Relaxed surfaces of AlTeI3Tl2 (P-1)

Miller indices refer to the conventional cell with roughly a = 8.0 Å, b = 8.0 Å, c = 9.0 Å, alpha = 90.5°, beta = 107.0°, gamma = 90.5°. A slab's termination, or an adsorbate's site, needn't be the most stable one. Unless it was free, the lattice is the bulk crystal's, which may come from another functional.

A (10-1) slab (4 Al, 12 I, 4 Te and 8 Tl atoms), relaxed in r2SCAN+rVV10:
28
Lattice="8.0177 0 0 -0.3584 10.1696 0 0 0 25.7728" pbc="T T F"
Tl 1.882 2.894 7.391
I 1.399 6.499 7.542
Te 7.93 0.352 7.716
I 3.813 0.157 7.967
I 5.553 3.916 8.285
Tl 6.074 7.652 8.292
Al 5.917 1.409 8.798
Al 1.394 6.224 10.097
Tl 1.261 0.008 10.658
I 1.686 3.706 10.687
I 3.5 7.418 11.01
Te 7.415 7.286 11.231
I 5.893 1.094 11.379
Tl 5.534 4.588 11.808
Tl 1.38 6.789 13.965
I 1.379 0.114 14.393
Te 7.517 4.091 14.542
I 3.414 3.959 14.763
Tl 6.012 1.2 15.115
I 5.228 7.671 15.086
Al 5.52 5.153 15.676
Al 0.997 9.968 16.974
Tl 0.84 3.725 17.481
I 1.361 7.461 17.488
I 3.459 1.051 17.806
Te 7.36 0.856 18.057
I 5.515 4.878 18.23
Tl 5.032 8.483 18.382

A (110) slab (4 Al, 12 I, 4 Te and 8 Tl atoms), relaxed in r2SCAN+rVV10:
28
Lattice="9.3179 0 0 -2.3664 11.1917 0 0 0 25.1009" pbc="T T F"
I 3.462 10.639 7.162
Tl 5.59 7.264 7.703
Tl 1.274 7.426 7.671
I 0.887 4.177 8.879
I 6.001 4.117 9.156
Te -1.24 7.822 9.702
Al 3.484 10.189 9.67
Al 8.156 5.27 9.966
Te 3.441 7.656 10.032
I 3.7 0.003 10.739
I 7.919 0.101 10.746
Tl 1.009 7.846 12.212
Tl 5.802 7.433 12.38
I -1.009 4.772 12.509
I 3.26 4.781 12.592
Tl 5.767 2.12 12.721
Tl 1.243 1.707 12.889
I 3.651 9.452 14.355
I -1.449 9.55 14.362
Te 8.128 1.897 15.069
Al 3.413 4.282 15.135
Te 3.492 1.731 15.398
Al 5.719 10.555 15.431
I 5.568 5.436 15.945
I 1.365 5.376 16.221
Tl 0.978 2.127 17.43
Tl 5.98 2.289 17.398
I 5.741 10.105 17.939

A (11-1) slab (6 Al, 18 I, 6 Te and 12 Tl atoms), relaxed in r2SCAN+rVV10:
42
Lattice="10.1759 0 0 4.0853 10.6848 0 0 0 32.0888" pbc="T T F"
I 9.91 6.936 7.647
I 3.497 5.167 8.837
Tl 7.324 4.655 8.932
Al 11.155 5.544 9.373
Te 10.07 3.28 9.715
Tl 2.71 1.886 10.297
I 6.299 1.603 10.823
Tl 4.395 7.485 11.473
I 11.123 6.988 11.561
Te 7.068 5.64 12.048
I 10.287 0.399 12.269
Al 5.958 3.422 12.605
Tl 9.88 4.016 12.866
I 3.427 3.557 13.176
I 7.724 9.612 13.86
Tl 11.429 9.592 14.132
Al 5.219 9.959 14.373
Te 3.961 7.786 14.736
I 7.086 2.526 14.773
Tl 6.796 6.166 15.39
I 10.332 6.349 15.803
I 0.795 0.967 16.286
Tl 4.331 1.151 16.699
I 4.041 4.791 17.316
Te 11.251 10.216 17.352
Al 9.993 8.043 17.716
Tl 3.783 8.41 17.957
I 7.487 8.39 18.229
I 7.7 3.759 18.912
Tl 11.423 3.301 19.223
Al 5.169 3.894 19.484
I 11.015 6.918 19.82
Te 4.059 1.676 20.041
I 10.179 0.328 20.528
Tl 10.817 10.517 20.616
I 4.828 5.714 21.265
Tl 8.416 5.43 21.791
Te 11.232 4.037 22.374
Al 10.148 1.773 22.716
Tl 3.802 2.662 23.157
I 7.629 2.15 23.251
I 1.216 0.381 24.441

A (011) slab (4 Al, 12 I, 4 Te and 8 Tl atoms), relaxed in r2SCAN+rVV10:
28
Lattice="7.7892 0 0 2.4423 12.0411 0 0 0 24.0545" pbc="T T F"
I 4.201 9.938 7.305
I 8.367 7.412 7.355
Te 2.947 3.779 7.488
Tl 0.557 1.575 7.633
Tl 4.961 6.509 8.155
I 5.078 0.069 8.57
Al 1.378 5.363 8.67
Al 5.383 10.906 9.39
I 7.04 4.202 9.666
Tl 9.559 9.76 10.255
Tl 3.717 2.748 10.501
Te 1.345 0.456 10.559
I 2.643 6.305 10.755
I 6.073 8.924 10.908
I 5.548 0.671 13.147
I 1.189 3.29 13.3
Te 2.487 9.139 13.496
Tl 7.905 6.848 13.554
Tl 4.505 11.877 13.8
I 4.581 5.394 14.389
Al 8.681 10.73 14.664
Al 2.454 4.232 15.384
I 6.544 9.527 15.485
Tl 6.66 3.086 15.9
Tl 3.276 8.02 16.422
Te 8.674 5.816 16.567
I 3.254 2.183 16.7
I 9.862 11.698 16.749

A (101) slab (6 Al, 18 I, 6 Te and 12 Tl atoms), relaxed in r2SCAN+rVV10:
42
Lattice="8.0177 0 0 0.3774 13.8311 0 0 0 29.0519" pbc="T T F"
I 1.718 6.834 6.998
Tl 6.484 5.88 8.014
I 3.843 2.833 8.267
Te 7.975 3.025 8.338
Tl 1.455 0.328 8.879
I 1.761 10.348 9.268
Al 1.754 7.77 9.375
Al 5.956 2.172 9.586
I 6.346 13.416 9.781
Tl 6.444 9.781 10.432
I 3.946 7.016 10.521
Te 7.853 6.858 10.794
Tl 1.784 4.098 10.903
I 5.686 3.138 11.975
I 1.771 0.7 12.316
I 3.818 10.562 13.009
Te 7.897 10.832 13.181
Tl 5.92 13.637 13.322
Tl 1.405 7.937 13.446
Al 5.896 9.882 14.398
I 1.424 4.352 14.484
I 5.887 7.315 14.568
Al 1.414 1.785 14.654
Tl 5.905 3.73 15.606
Tl 1.768 11.861 15.729
Te 7.431 0.835 15.87
I 3.492 1.104 16.043
I 5.54 10.967 16.736
I 1.624 8.529 17.077
Tl 5.526 7.569 18.148
Te 7.475 4.809 18.258
I 3.364 4.65 18.53
Tl 0.866 1.886 18.62
I 1.341 12.082 19.271
Al 1.354 9.495 19.466
Al 5.556 3.897 19.676
I 5.55 1.319 19.784
Tl 5.855 11.339 20.172
Te 7.353 8.642 20.714
I 3.467 8.834 20.785
Tl 0.826 5.787 21.038
I 5.592 4.833 22.054

A (112) slab (8 Al, 24 I, 8 Te and 16 Tl atoms), relaxed in r2SCAN+rVV10 with the first 26 atoms held:
56
Lattice="11.4391 0 0 1.6119 15.7186 0 0 0 28.4722" pbc="T T F"
I 3.087 15.573 12.03
Al 7.9 1.194 12.514
Tl 6.024 4.854 12.501
I 8.182 7.862 12.483
Tl 12.157 12.915 12.55
Te 5.418 1.649 12.723
Te 12.12 9.508 12.669
Tl 6.992 13.961 12.842
I 9.356 3.296 12.909
Tl 11.514 6.303 12.891
Al 9.638 9.963 12.878
I 4.624 11.303 13.361
I 3.472 7.148 14.083
I 10.116 15.228 14.39
I 8.964 11.073 15.111
Tl 0.462 0.354 15.582
I 2.62 3.362 15.563
Tl 6.595 8.415 15.631
Al 3.95 12.413 15.595
Te 6.558 5.008 15.749
Te 1.468 12.868 15.803
Tl 1.43 9.462 15.922
Tl 5.952 1.804 15.971
Al 4.076 5.464 15.958
I 5.406 14.515 15.99
I 10.501 6.804 16.442
I 2.878 4.489 7.359
I 1.447 0.46 7.927
Al 2.03 5.666 9.436
Tl 4.721 1.653 9.473
Tl 11.749 9.178 9.459
I 2.4 12.316 9.465
Te 10.972 6.073 9.647
Te 6.246 14.075 9.597
Al 3.757 14.514 9.742
I 3.457 7.799 9.841
Tl 11.182 2.701 10.025
Tl 5.609 11.026 9.998
I 8.585 0.154 10.272
I 8.999 11.62 10.985
I 2.635 4.013 11.404
I 9.34 2.644 17.068
I 4.589 10.757 17.487
I 3.39 6.504 18.201
Tl 0.793 3.956 18.447
Tl 7.979 11.35 18.475
I 10.13 14.577 18.631
Al 9.831 7.863 18.73
Te 1.004 0.584 18.825
Te 7.341 8.302 18.875
Al 9.946 0.992 19.036
Tl 7.255 5.005 18.999
I 11.188 10.06 19.007
Tl 1.839 13.198 19.013
I 10.529 6.197 20.545
I 9.098 2.169 21.114
